Relaxed structures from a DFT study of interstitial H near the interface of SiO2 on the polar faces of 4H-SiC

They can include metastable forms and reference structures, such as a clean host or a free molecule. Learned potentials proposed many of the starting structures, and made any amorphous part.

A periodic cell (C91H9O63Si120, net moment 1 μB), relaxed in r2SCAN:
283
Lattice="11.0972 0 0 -0.4268 11.089 0 -0.8096 0.6209 25.9901" pbc="T T T"
C 4.056 4.637 0.522
C 7.972 1.052 0.722
C 4.943 1.641 0.653
C 6.165 6.881 0.685
C 8.291 9.04 0.693
C 2.343 10.542 0.715
C 10.867 0.114 0.753
C 1.894 2.383 0.768
C 10.024 3.058 0.782
C 7.04 3.903 0.767
C 0.988 5.301 0.761
C 9.198 6.075 0.815
C 3.176 7.579 0.802
C 0.199 8.287 0.799
C 5.311 9.812 0.783
Si 3.633 2.899 1.245
Si 6.607 2.185 1.341
Si 5.744 5.143 1.283
Si 2.759 5.826 1.256
Si 7.864 7.332 1.341
Si 7.04 10.326 1.26
Si 1.48 0.652 1.363
Si 0.614 3.577 1.393
Si 8.746 4.326 1.385
Si -0.213 6.589 1.446
Si 4.889 8.085 1.354
Si 1.906 8.815 1.354
Si 9.998 9.502 1.369
Si 4.046 11.04 1.351
Si 9.645 1.367 1.484
C 1.481 0.663 3.25
C 6.604 2.155 3.23
C 3.627 2.898 3.172
C 5.737 5.117 3.19
C 2.757 5.826 3.18
C 7.884 7.323 3.228
C 4.894 8.073 3.236
C 1.909 8.812 3.244
C 7.042 10.315 3.185
C 4.042 11.035 3.235
C 9.611 1.388 3.321
C 0.626 3.608 3.271
C 8.744 4.359 3.259
C -0.212 6.575 3.297
C 10.009 9.523 3.254
Si 5.319 3.39 3.841
Si 2.346 4.116 3.847
Si 4.46 6.341 3.84
Si 6.602 8.574 3.841
Si 6.178 0.431 3.854
Si 3.194 1.176 3.856
Si 0.219 1.892 3.915
Si 8.307 2.635 3.886
Si 10.452 4.845 3.895
Si 7.446 5.598 3.851
Si 1.504 7.075 3.866
Si 9.589 7.808 3.887
Si 3.615 9.308 3.869
Si 0.626 10.027 3.884
Si 8.734 10.752 3.892
C 5.32 3.383 5.744
C 7.449 5.598 5.745
C 4.463 6.343 5.741
C 6.599 8.568 5.741
C 6.176 0.419 5.751
C 3.19 1.172 5.761
C 0.207 1.896 5.792
C 8.304 2.633 5.768
C 2.348 4.12 5.752
C 10.449 4.851 5.774
C 1.499 7.076 5.759
C 9.591 7.81 5.772
C 3.614 9.305 5.765
C 0.626 10.032 5.779
C 8.73 10.757 5.776
Si 1.487 0.67 6.406
Si 9.585 1.396 6.386
Si 6.592 2.139 6.377
Si 3.62 2.891 6.393
Si 0.643 3.627 6.388
Si 8.733 4.363 6.375
Si 5.738 5.112 6.366
Si 2.769 5.844 6.39
Si -0.212 6.58 6.377
Si 7.871 7.33 6.366
Si 4.892 8.069 6.376
Si 1.913 8.801 6.395
Si 10.015 9.534 6.401
Si 7.022 10.281 6.396
Si 4.043 11.027 6.392
C 7.866 7.335 8.243
C 1.483 0.674 8.296
C 9.581 1.395 8.26
C 6.586 2.13 8.262
C 3.619 2.888 8.292
C 0.646 3.63 8.266
C 8.734 4.36 8.253
C 5.732 5.114 8.251
C 2.763 5.844 8.288
C -0.21 6.585 8.254
C 4.891 8.067 8.272
C 1.911 8.801 8.286
C 10.014 9.539 8.286
C 7.019 10.284 8.289
C 4.039 11.024 8.29
Si 6.996 3.861 8.845
Si 9.165 6.117 8.835
Si 7.878 0.921 8.919
Si 4.888 1.655 8.944
Si 1.914 2.404 8.93
Si 10.041 3.11 8.857
Si 4.038 4.612 8.925
Si 1.056 5.35 8.918
Si 6.168 6.834 8.895
Si 3.192 7.57 8.923
Si 0.201 8.305 8.907
Si 8.3 9.049 8.908
Si 5.313 9.788 8.926
Si 2.335 10.527 8.921
Si -0.661 11.27 8.913
C 10.051 3.099 10.719
C 6.986 3.852 10.697
C 9.163 6.122 10.684
C 7.879 0.926 10.832
C 1.909 2.414 10.837
C 4.04 4.614 10.833
C 1.052 5.347 10.828
C 6.167 6.833 10.794
C 3.193 7.572 10.829
C 0.194 8.299 10.798
C 8.297 9.049 10.804
C 5.311 9.787 10.831
C 2.328 10.528 10.809
C -0.667 11.278 10.806
C 4.882 1.654 10.874
Si 8.733 4.358 11.115
Si 1.473 0.679 11.417
Si 5.772 5.096 11.401
Si -0.257 6.565 11.408
Si 7.882 7.303 11.399
Si 1.896 8.803 11.427
Si 10.014 9.547 11.405
Si 7.021 10.283 11.447
Si 9.587 1.43 11.461
Si 6.607 2.167 11.46
Si 3.602 2.905 11.507
Si 0.604 3.626 11.465
Si 2.765 5.848 11.464
Si 4.902 8.064 11.472
Si 4.022 11.001 11.484
C 8.737 4.343 12.84
C 1.475 0.682 13.275
C 5.814 5.084 13.284
C -0.287 6.538 13.311
C 7.899 7.275 13.296
C 1.875 8.801 13.301
C 10.014 9.563 13.276
C 7.019 10.283 13.336
C 9.582 1.457 13.44
C 6.618 2.179 13.396
C 0.563 3.63 13.419
C 2.781 5.862 13.372
C 4.916 8.058 13.416
C 4.017 10.983 13.405
C 3.582 2.925 13.47
Si 7.635 5.442 13.814
Si 8.354 2.883 13.897
Si 10.194 4.797 13.866
Si 4.551 6.302 13.936
Si 1.418 7.077 13.908
Si 9.594 7.82 13.86
Si 0.616 10.05 13.896
Si 8.727 10.783 13.939
Si 6.166 0.429 13.97
Si 3.163 1.151 13.968
Si 0.223 1.879 14.002
Si 5.345 3.415 13.974
Si 6.658 8.531 13.972
Si 3.552 9.22 14.039
Si 2.244 4.198 14.052
C 8.718 4.412 15.165
H 1.255 7.154 15.354
O 9.534 7.954 15.492
O 0.669 10.22 15.544
O 6.044 0.423 15.586
O 2.959 1.035 15.6
O 5.5 3.624 15.609
O 4.781 6.166 15.568
O 6.98 8.57 15.607
O 8.729 10.528 15.573
O 0.427 1.669 15.665
O 1.987 4.478 15.671
O 3.313 8.944 15.657
Si 8.479 9.016 16.136
Si 1.532 0.556 16.225
H 8.698 4.453 16.251
Si 5.173 4.914 16.534
Si 6.21 0.742 17.144
H 10.389 1.739 17.105
Si 2.385 5.129 17.11
O 2.42 6.746 17.107
Si 3.057 8.243 17.112
O 7.435 1.782 17.301
O 3.868 4.571 17.425
O 4.875 1.45 17.747
O 6.263 5.278 17.665
O 8.736 8.964 17.704
O 1.656 0.433 17.825
O 4.52 8.171 17.78
O 6.067 10.401 17.869
O 9.996 1.519 17.961
O 2.072 9.108 18.065
O 1.486 4.573 18.336
Si 8.586 2.153 18.375
O 8.71 3.774 18.505
Si 5.559 9.057 18.625
O 8.933 6.478 18.689
Si 8.363 7.979 18.924
Si 1.459 10.334 18.929
O 6.751 8.046 19.029
Si 4.54 2.209 19.143
O 2.973 2.579 19.267
Si 5.867 5.035 19.26
O 5.467 3.48 19.421
Si 8.687 5.073 19.475
O 0.023 10.043 19.6
Si 1.865 3.68 19.651
H 4.819 5.932 19.737
O 8.117 1.466 19.766
O 4.828 9.541 19.971
O 7.216 5.223 20.137
O 0.503 2.982 20.188
O 2.48 10.666 20.17
O 4.951 1.155 20.291
O 9.004 8.595 20.257
O 9.787 4.866 20.634
Si 4.041 10.756 20.657
Si 10.05 9.71 20.763
O 2.433 4.603 20.886
Si 8.632 1.178 21.265
Si -0.539 3.595 21.284
O 9.212 10.994 21.281
O 9.491 2.478 21.721
O 1.021 6.647 21.672
O -0.245 9.03 21.988
O 7.32 0.96 22.207
Si 1.631 5.218 22.16
O 4.532 10.655 22.209
O 0.387 4.198 22.49
Si 0.232 7.658 22.666
Si 5.61 11.539 23.076
O 10.044 6.845 23.24
Si 2.74 8.921 23.421
O 2.491 5.494 23.504
O 5.157 1.555 23.828
O 1.347 8.092 23.784
O 8.898 4.487 24.102
O 2.492 10.358 24.101
O 4.059 8.416 24.221
O 9.791 2.048 24.316
O 4.176 3.758 24.253
O 4.986 6.095 24.289
O 6.734 8.255 24.281
O 8.722 10.4 24.317
O 6.17 10.666 24.301
O 0.015 11.238 24.312
O 2.556 1.728 24.425
Si 9.653 5.904 24.49
Si 3.641 5.211 24.621
Si 4.06 2.256 24.764
Si 5.331 7.59 24.804
Si 7.339 9.692 24.831
Si 1.52 11.375 24.859
Si 9.654 11.638 24.879
Si 8.824 3.141 25.041
O 7.459 2.163 25.309
O -0.024 5.729 25.301
O 8.588 6.771 25.36
H 1.007 3.028 25.664
H 6.26 4.509 25.662
H 2.33 8.213 25.708
H -0.615 8.861 25.693
H 4.443 10.418 25.682

A periodic cell (C91H9O63Si120, charge +1), relaxed in r2SCAN:
283
Lattice="11.0972 0 0 -0.4268 11.089 0 -0.8096 0.6209 25.9901" pbc="T T T"
C 4.064 4.633 0.494
C 4.934 1.646 0.634
C 3.173 7.615 0.619
C 7.964 1.042 0.719
C 1.887 2.38 0.749
C 0.972 5.298 0.716
C 6.173 6.849 0.679
C 8.271 9.021 0.69
C 5.252 9.8 0.678
C 10.853 0.105 0.752
C 10.016 3.047 0.776
C 7.041 3.886 0.76
C 9.189 6.064 0.801
C 0.188 8.284 0.789
C 2.325 10.561 0.758
Si 3.62 2.907 1.232
Si 2.751 5.841 1.169
Si 6.599 2.183 1.342
Si 5.742 5.116 1.285
Si 4.884 8.026 1.321
Si 1.898 8.812 1.343
Si 7.125 10.35 1.298
Si 1.458 0.663 1.378
Si 0.608 3.577 1.379
Si 8.743 4.316 1.383
Si -0.221 6.58 1.429
Si 7.861 7.306 1.352
Si 9.998 9.495 1.374
Si 4.014 11.097 1.372
Si 9.647 1.368 1.492
C 2.751 5.838 3.118
C 6.597 2.151 3.223
C 3.621 2.896 3.155
C 5.731 5.108 3.182
C 7.878 7.315 3.225
C 4.882 8.072 3.192
C 1.906 8.801 3.223
C 10 9.516 3.249
C 7.02 10.307 3.171
C 4.041 11.033 3.228
C 1.468 0.666 3.253
C 9.603 1.385 3.321
C 0.619 3.606 3.254
C 8.738 4.354 3.252
C -0.22 6.569 3.28
Si 5.31 3.386 3.841
Si 2.34 4.122 3.823
Si 4.448 6.333 3.818
Si 6.592 8.556 3.834
Si 6.168 0.438 3.862
Si 3.181 1.18 3.857
Si 0.212 1.895 3.922
Si 8.301 2.633 3.889
Si 10.447 4.841 3.891
Si 7.44 5.588 3.853
Si 1.497 7.067 3.851
Si 9.585 7.798 3.888
Si 3.605 9.301 3.859
Si 0.621 10.024 3.88
Si 8.735 10.75 3.896
C 6.171 0.415 5.745
C 5.314 3.378 5.736
C 2.344 4.122 5.729
C 7.443 5.593 5.739
C 4.455 6.342 5.718
C 1.494 7.07 5.741
C 6.59 8.563 5.725
C 3.61 9.301 5.748
C 3.186 1.169 5.752
C 0.201 1.894 5.79
C 8.298 2.629 5.764
C 10.444 4.847 5.765
C 9.585 7.804 5.764
C 0.622 10.026 5.768
C 8.721 10.751 5.768
Si 1.482 0.666 6.406
Si 9.579 1.394 6.389
Si 6.587 2.137 6.38
Si 3.614 2.891 6.389
Si 0.64 3.627 6.385
Si 8.729 4.359 6.376
Si 5.731 5.109 6.362
Si 2.763 5.841 6.384
Si -0.215 6.575 6.375
Si 7.866 7.324 6.365
Si 4.885 8.064 6.372
Si 1.908 8.795 6.391
Si 10.011 9.527 6.401
Si 7.015 10.275 6.397
Si 4.037 11.023 6.392
C 8.731 4.357 8.247
C 5.727 5.111 8.241
C -0.212 6.581 8.246
C 7.862 7.332 8.236
C 1.48 0.669 8.29
C 9.577 1.39 8.256
C 6.582 2.126 8.258
C 3.614 2.884 8.283
C 0.645 3.627 8.258
C 2.76 5.841 8.277
C 4.887 8.063 8.262
C 1.908 8.796 8.276
C 10.011 9.535 8.28
C 7.014 10.279 8.283
C 4.035 11.02 8.283
Si 6.993 3.858 8.844
Si 9.163 6.113 8.833
Si 7.874 0.917 8.921
Si 4.883 1.651 8.944
Si 1.91 2.401 8.93
Si 10.039 3.106 8.857
Si 4.034 4.608 8.923
Si 1.053 5.346 8.917
Si 6.164 6.83 8.894
Si 3.189 7.565 8.922
Si 0.198 8.3 8.907
Si 8.297 9.045 8.909
Si 5.309 9.783 8.927
Si 2.332 10.522 8.921
Si -0.664 11.266 8.914
C 10.05 3.095 10.716
C 6.984 3.848 10.692
C 9.161 6.119 10.68
C 7.878 0.922 10.829
C 1.907 2.409 10.834
C 4.037 4.609 10.827
C 1.051 5.343 10.824
C 6.165 6.829 10.789
C 3.192 7.567 10.825
C 0.193 8.296 10.795
C 8.295 9.045 10.801
C 5.309 9.783 10.828
C 2.327 10.524 10.807
C -0.668 11.274 10.803
C 4.88 1.649 10.87
Si 8.731 4.354 11.115
Si 1.472 0.675 11.42
Si 5.77 5.092 11.401
Si -0.258 6.561 11.409
Si 7.881 7.299 11.4
Si 1.896 8.799 11.43
Si 10.013 9.543 11.408
Si 9.586 1.425 11.463
Si 6.605 2.163 11.461
Si 3.6 2.901 11.509
Si 0.603 3.621 11.467
Si 2.764 5.843 11.465
Si 4.901 8.059 11.474
Si 7.019 10.279 11.451
Si 4.021 10.997 11.488
C 8.737 4.338 12.838
C 1.475 0.677 13.276
C 5.814 5.079 13.281
C -0.287 6.534 13.31
C 7.899 7.271 13.296
C 1.877 8.796 13.303
C 10.015 9.559 13.277
C 7.019 10.279 13.339
C 9.583 1.452 13.44
C 6.618 2.175 13.393
C 0.564 3.625 13.42
C 2.781 5.858 13.37
C 4.917 8.053 13.416
C 4.018 10.979 13.409
C 3.582 2.92 13.469
Si 7.635 5.438 13.814
Si 8.354 2.878 13.896
Si 10.194 4.793 13.867
Si 4.552 6.297 13.938
Si 1.419 7.072 13.91
Si 9.595 7.815 13.863
Si 0.617 10.045 13.9
Si 8.728 10.778 13.944
Si 6.166 0.427 13.977
Si 3.162 1.147 13.973
Si 0.224 1.873 14.007
Si 5.346 3.411 13.975
Si 6.66 8.526 13.978
Si 3.555 9.214 14.045
Si 2.245 4.194 14.055
C 8.717 4.406 15.163
H 1.259 7.146 15.357
O 9.536 7.949 15.494
O 0.673 10.213 15.547
O 6.048 0.435 15.594
O 2.958 1.031 15.605
O 5.507 3.619 15.608
O 4.787 6.159 15.568
O 6.985 8.566 15.611
O 8.732 10.523 15.577
O 0.425 1.659 15.669
O 1.992 4.476 15.673
O 3.327 8.936 15.663
Si 8.484 9.012 16.145
Si 1.532 0.548 16.234
H 8.697 4.447 16.25
Si 5.181 4.908 16.535
H 10.387 1.725 17.132
Si 2.395 5.126 17.112
O 2.437 6.742 17.111
Si 3.074 8.239 17.123
Si 6.211 0.741 17.157
O 7.433 1.783 17.329
O 3.876 4.56 17.426
O 6.272 5.275 17.666
O 8.752 8.962 17.714
O 4.874 1.436 17.774
O 4.533 8.174 17.805
O 1.227 11.51 17.836
O 6.078 10.398 17.873
O 9.994 1.506 17.989
O 2.084 9.103 18.072
O 1.495 4.571 18.34
Si 8.586 2.148 18.4
O 8.719 3.768 18.529
Si 5.577 9.06 18.644
O 8.95 6.479 18.705
Si 8.387 7.983 18.943
Si 1.478 10.326 18.941
O 6.776 8.057 19.055
Si 4.553 2.21 19.166
O 2.989 2.592 19.304
Si 5.877 5.035 19.261
O 5.487 3.478 19.428
Si 8.695 5.076 19.488
O 0.06 10.025 19.648
Si 1.876 3.694 19.662
H 4.825 5.929 19.736
O 8.122 1.459 19.798
O 4.864 9.553 19.998
O 7.223 5.231 20.145
O 0.521 2.991 20.213
O 2.504 10.66 20.178
O 4.964 1.165 20.328
O 9.043 8.587 20.281
O 9.793 4.87 20.653
Si 4.056 10.758 20.677
Si 10.083 9.701 20.805
O 2.426 4.648 20.889
Si 8.659 1.168 21.284
Si -0.528 3.603 21.299
O 9.244 10.991 21.313
O 9.508 2.477 21.743
O 1.046 6.707 21.749
O -0.238 9.043 22.073
Si 1.638 5.253 22.172
O 4.512 10.654 22.242
O 7.357 0.907 22.253
O 0.395 4.228 22.506
Si 0.181 7.649 22.736
Si 5.611 11.515 23.071
O 9.958 6.807 23.197
O 2.516 5.531 23.512
O 5.217 1.55 23.866
O 1.129 7.943 24.033
O 8.832 4.461 24.098
O 4.092 3.7 24.198
O 9.791 2.034 24.316
O 5.081 5.978 24.295
O 3.941 8.178 24.269
O 6.682 8.244 24.256
O 8.694 10.386 24.315
O 0 11.199 24.332
O 2.609 1.579 24.361
O 2.432 10.119 24.387
O 6.123 10.642 24.357
Si 9.591 5.882 24.459
Si 3.669 5.177 24.591
Si 4.058 2.214 24.739
Si 5.33 7.496 24.797
Si 2.435 8.534 24.755
Si 7.327 9.655 24.82
Si 1.492 11.318 24.905
Si 9.636 11.623 24.876
Si 8.815 3.121 25.037
O 7.47 2.113 25.322
O -0.094 5.67 25.277
O 8.546 6.769 25.344
H 0.993 3.015 25.645
H 6.262 4.495 25.655
H -0.64 8.857 25.684
H 3.824 10.349 25.735
H 5.152 10.614 25.783

A periodic cell (C91H9O63Si120, charge +1), relaxed in r2SCAN:
283
Lattice="11.0972 0 0 -0.4268 11.089 0 -0.8096 0.6209 25.9901" pbc="T T T"
C 4.058 4.641 0.496
H 3.235 9.937 0.485
C 4.941 1.663 0.629
C 3.155 7.631 0.613
C 10.88 0.096 0.742
C 7.97 1.041 0.727
C 1.898 2.369 0.743
C 0.966 5.292 0.711
C 6.149 6.872 0.689
C 8.267 9.028 0.691
C 2.308 10.514 0.678
C 10.014 3.047 0.774
C 7.033 3.898 0.764
C 9.171 6.063 0.801
C 0.146 8.263 0.785
C 5.298 9.835 0.787
Si 3.627 2.919 1.233
Si 2.747 5.846 1.164
Si 6.619 2.191 1.347
Si 5.736 5.136 1.289
Si 7.847 7.32 1.348
Si 4.874 8.082 1.333
Si 7.047 10.325 1.275
Si 4.573 0.051 1.427
Si 1.461 0.674 1.381
Si 0.604 3.572 1.376
Si 8.737 4.317 1.384
Si -0.243 6.56 1.434
Si 1.829 8.738 1.358
Si 9.971 9.492 1.37
Si 9.645 1.364 1.487
C 2.748 5.844 3.116
C 1.481 0.658 3.242
C 6.597 2.153 3.229
C 3.622 2.901 3.155
C 5.728 5.114 3.186
C 7.872 7.319 3.227
C 4.875 8.074 3.209
C 1.897 8.802 3.221
C 9.998 9.518 3.247
C 7.035 10.313 3.188
C 9.607 1.383 3.319
C 0.621 3.604 3.251
C 8.736 4.355 3.254
C -0.225 6.566 3.282
C 4.034 11.045 3.252
Si 5.312 3.392 3.844
Si 2.34 4.127 3.822
Si 4.447 6.339 3.824
Si 6.592 8.569 3.839
Si 6.188 0.436 3.877
Si 3.183 1.192 3.868
Si 0.212 1.894 3.916
Si 8.304 2.634 3.89
Si 10.444 4.839 3.892
Si 7.438 5.594 3.854
Si 1.491 7.061 3.856
Si 9.578 7.8 3.888
Si 3.604 9.299 3.864
Si 0.611 10.022 3.882
Si 8.729 10.749 3.9
C 5.313 3.381 5.739
C 2.344 4.126 5.728
C 7.442 5.595 5.741
C 4.453 6.343 5.723
C 1.493 7.073 5.743
C 6.589 8.565 5.732
C 6.171 0.418 5.755
C 3.183 1.174 5.757
C 0.204 1.894 5.785
C 8.299 2.63 5.765
C 10.444 4.847 5.765
C 9.584 7.806 5.765
C 3.605 9.305 5.75
C 0.621 10.029 5.768
C 8.725 10.754 5.775
Si 1.481 0.668 6.409
Si 9.58 1.394 6.39
Si 6.588 2.141 6.385
Si 3.614 2.896 6.393
Si 0.641 3.628 6.385
Si 8.728 4.361 6.377
Si 5.73 5.112 6.365
Si 2.763 5.844 6.387
Si -0.218 6.577 6.376
Si 7.864 7.326 6.368
Si 4.884 8.066 6.375
Si 1.906 8.797 6.394
Si 10.009 9.53 6.404
Si 7.017 10.276 6.403
Si 4.036 11.026 6.396
C 8.731 4.359 8.249
C 5.726 5.113 8.244
C -0.213 6.583 8.247
C 7.862 7.334 8.239
C 1.479 0.671 8.292
C 9.578 1.393 8.258
C 6.582 2.129 8.261
C 3.614 2.888 8.285
C 0.644 3.628 8.258
C 2.759 5.843 8.279
C 4.886 8.066 8.265
C 1.907 8.799 8.278
C 10.011 9.537 8.282
C 7.015 10.281 8.288
C 4.034 11.022 8.286
Si 6.993 3.861 8.846
Si 9.162 6.115 8.836
Si 7.875 0.92 8.924
Si 4.883 1.654 8.947
Si 1.91 2.403 8.932
Si 10.039 3.108 8.859
Si 4.034 4.611 8.926
Si 1.052 5.348 8.918
Si 6.164 6.833 8.896
Si 3.188 7.567 8.924
Si 0.197 8.302 8.909
Si 8.297 9.047 8.912
Si 5.309 9.785 8.929
Si 2.331 10.524 8.923
Si -0.664 11.268 8.916
C 10.05 3.097 10.717
C 6.984 3.851 10.694
C 9.161 6.121 10.682
C 7.878 0.925 10.831
C 1.907 2.411 10.834
C 4.037 4.612 10.829
C 1.051 5.345 10.825
C 6.165 6.832 10.791
C 3.192 7.57 10.826
C 0.193 8.297 10.796
C 8.295 9.047 10.803
C 5.309 9.786 10.83
C 2.326 10.526 10.807
C -0.669 11.276 10.804
C 4.88 1.652 10.871
Si 8.731 4.357 11.117
Si 1.471 0.677 11.421
Si 5.77 5.095 11.403
Si -0.259 6.563 11.411
Si 7.881 7.301 11.402
Si 1.896 8.801 11.431
Si 10.013 9.545 11.41
Si 9.586 1.428 11.465
Si 6.605 2.166 11.463
Si 3.6 2.903 11.51
Si 0.603 3.624 11.468
Si 2.763 5.846 11.467
Si 4.901 8.062 11.476
Si 7.02 10.281 11.452
Si 4.021 11 11.489
C 8.737 4.34 12.839
C 1.476 0.679 13.276
C 5.814 5.082 13.282
C -0.287 6.536 13.311
C 7.899 7.273 13.297
C 1.877 8.798 13.303
C 10.015 9.561 13.277
C 7.019 10.281 13.339
C 9.583 1.455 13.441
C 6.618 2.177 13.394
C 0.564 3.628 13.42
C 2.781 5.86 13.371
C 4.918 8.056 13.416
C 4.018 10.981 13.408
C 3.582 2.922 13.47
Si 7.635 5.44 13.815
Si 8.354 2.881 13.898
Si 10.194 4.795 13.868
Si 4.552 6.3 13.938
Si 1.419 7.075 13.911
Si 9.595 7.818 13.865
Si 0.617 10.047 13.9
Si 8.728 10.78 13.944
Si 6.166 0.428 13.976
Si 3.163 1.149 13.973
Si 0.225 1.876 14.006
Si 5.346 3.413 13.976
Si 6.66 8.529 13.979
Si 3.555 9.217 14.045
Si 2.246 4.196 14.055
C 8.718 4.409 15.165
H 1.258 7.149 15.358
O 9.537 7.953 15.496
O 0.672 10.216 15.547
O 6.047 0.43 15.591
O 2.959 1.031 15.605
O 5.507 3.623 15.608
O 4.787 6.162 15.568
O 6.987 8.569 15.612
O 8.733 10.527 15.577
O 0.429 1.663 15.667
O 1.992 4.479 15.672
O 3.324 8.94 15.661
Si 8.485 9.015 16.147
Si 1.533 0.55 16.234
H 8.698 4.451 16.251
Si 5.182 4.912 16.536
H 10.397 1.741 17.105
Si 2.395 5.129 17.111
O 2.437 6.746 17.11
Si 3.076 8.241 17.121
Si 6.216 0.745 17.152
O 7.441 1.785 17.311
O 3.876 4.564 17.426
O 6.273 5.279 17.665
O 8.753 8.968 17.715
O 4.881 1.448 17.761
O 4.539 8.174 17.793
O 1.225 11.511 17.835
O 6.08 10.404 17.873
O 10.007 1.522 17.964
O 2.089 9.106 18.072
O 1.494 4.574 18.338
Si 8.597 2.154 18.379
O 8.721 3.775 18.515
Si 5.577 9.062 18.638
O 8.951 6.483 18.697
Si 8.387 7.986 18.941
Si 1.476 10.327 18.94
O 6.776 8.061 19.052
Si 4.556 2.213 19.157
O 2.992 2.594 19.295
Si 5.881 5.038 19.261
O 5.489 3.482 19.427
Si 8.699 5.078 19.479
O 0.058 10.019 19.645
Si 1.879 3.694 19.657
H 4.831 5.933 19.738
O 8.14 1.457 19.773
O 4.851 9.55 19.986
O 7.229 5.232 20.141
O 0.525 2.987 20.207
O 2.497 10.666 20.177
O 4.966 1.162 20.31
O 9.044 8.583 20.282
O 9.801 4.87 20.64
Si 4.052 10.759 20.668
Si 10.082 9.698 20.805
O 2.427 4.646 20.886
Si 8.659 1.169 21.266
Si -0.526 3.601 21.289
O 9.245 10.99 21.307
O 9.51 2.477 21.731
O 1.043 6.702 21.747
O -0.236 9.041 22.073
O 7.348 0.923 22.215
Si 1.636 5.248 22.169
O 4.505 10.657 22.229
O 0.394 4.222 22.501
Si 0.175 7.641 22.734
Si 5.616 11.514 23.051
O 9.948 6.804 23.191
O 2.513 5.519 23.511
O 5.216 1.567 23.823
O 1.116 7.917 24.04
O 8.808 4.473 24.099
O 4.109 3.711 24.218
O -0.039 11.258 24.248
O 2.615 1.603 24.341
O 9.751 2.045 24.314
O 5.07 5.998 24.304
O 3.924 8.192 24.267
O 6.669 8.248 24.269
O 2.366 10.115 24.309
O 8.691 10.379 24.326
O 6.139 10.655 24.312
Si 9.579 5.886 24.458
Si 3.668 5.186 24.594
Si 4.081 2.215 24.726
Si 2.42 8.547 24.738
Si 5.313 7.519 24.808
Si 7.299 9.672 24.826
Si 1.455 11.338 24.776
Si 9.607 11.634 24.858
Si 8.782 3.135 25.036
O 7.435 2.144 25.321
O -0.104 5.663 25.275
O 8.546 6.779 25.348
H 0.998 3.014 25.638
H 6.254 4.505 25.66
H -0.67 8.832 25.68
H 4.478 10.492 25.683
